Relaxed structures: ZnSbI

Sheets with different numbers of (010) layers were taken from layered ZnSbI, stacked as in the bulk. Indices refer to the conventional cell of the ordered crystal (Cmcm). Each sheet stands free in vacuum, and its atoms and in-plane lattice relaxed.

ZnSbI (Cmcm), relaxed in HSE06+D3 (VASP):
{"group": "Cmcm", "cell": {"a": 4.623, "b": 21.67, "c": 4.165}, "sites": [["I", "4c", 0, 0.1787, 0.25], ["Sb", "4c", 0, 0.4567, 0.25], ["Zn", "4c", 0, 0.1021, 0.75]]}

ZnSbI (Cmcm), relaxed in rVV10 (our DFT code):
{"group": "Cmcm", "cell": {"a": 4.681, "b": 20.889, "c": 4.267}, "sites": [["I", "4c", 0, 0.1868, 0.25], ["Sb", "4c", 0, 0.454, 0.25], ["Zn", "4c", 0, 0.1067, 0.75]]}

A sheet of ZnSbI (Cmcm), 1 layer, relaxed in HSE06+D3 (VASP):
6
Lattice="4.6137 0 0 0 4.1499 0 0 0 20.8135" pbc="T T F"
I 0 3.112 6.506
Zn 0 1.037 8.179
Sb 2.307 1.037 9.465
Sb 2.307 3.112 11.348
Zn 0 3.112 12.634
I 0 1.037 14.307

A sheet of ZnSbI (Cmcm), 1 layer, relaxed in rVV10 (our DFT code):
6
Lattice="4.6664 0 0 0 4.2293 0 0 0 20.8135" pbc="T T F"
I 0 3.172 6.464
Zn 0 1.057 8.156
Sb 2.333 1.057 9.44
Sb 2.333 3.172 11.374
Zn 0 3.172 12.658
I 0 1.057 14.35

A sheet of ZnSbI (Cmcm), 1 layer, relaxed in r2SCAN+D3(BJ) (our DFT code):
6
Lattice="4.5949 0 0 0 4.1526 0 0 0 20.8135" pbc="T T F"
I 0 3.114 6.535
Zn 0 1.038 8.197
Sb 2.297 1.038 9.459
Sb 2.297 3.114 11.355
Zn 0 3.114 12.617
I 0 1.038 14.278

A sheet of ZnSbI (Cmcm), 2 layers, relaxed in HSE06+D3 (VASP):
12
Lattice="4.6175 0 0 0 4.1564 0 0 0 31.2721" pbc="T T F"
I 0 3.117 6.292
Zn 0 1.039 7.963
Sb 2.309 1.039 9.244
Sb 2.309 3.117 11.124
Zn 0 3.117 12.402
I 0 1.039 14.066
I 2.309 3.117 17.206
Zn 2.309 1.039 18.87
Sb 0 1.039 20.148
Sb 0 3.117 22.029
Zn 2.309 3.117 23.309
I 2.309 1.039 24.98

A sheet of ZnSbI (Cmcm), 2 layers, relaxed in rVV10 (our DFT code):
12
Lattice="4.6771 0 0 0 4.2489 0 0 0 31.2721" pbc="T T F"
I 0 3.187 6.485
Zn 0 1.062 8.169
Sb 2.339 1.062 9.444
Sb 2.339 3.187 11.372
Zn 0 3.187 12.641
I 0 1.062 14.319
I 2.339 3.187 16.953
Zn 2.339 1.062 18.631
Sb 0 1.062 19.9
Sb 0 3.187 21.828
Zn 2.339 3.187 23.103
I 2.339 1.062 24.787

A sheet of ZnSbI (Cmcm), 2 layers, relaxed in r2SCAN+D3(BJ) (our DFT code):
12
Lattice="4.5978 0 0 0 4.1626 0 0 0 31.2721" pbc="T T F"
I 0 3.122 6.494
Zn 0 1.041 8.15
Sb 2.299 1.041 9.409
Sb 2.299 3.122 11.301
Zn 0 3.122 12.554
I 0 1.041 14.202
I 2.299 3.122 17.07
Zn 2.299 1.041 18.718
Sb 0 1.041 19.972
Sb 0 3.122 21.863
Zn 2.299 3.122 23.122
I 2.299 1.041 24.778
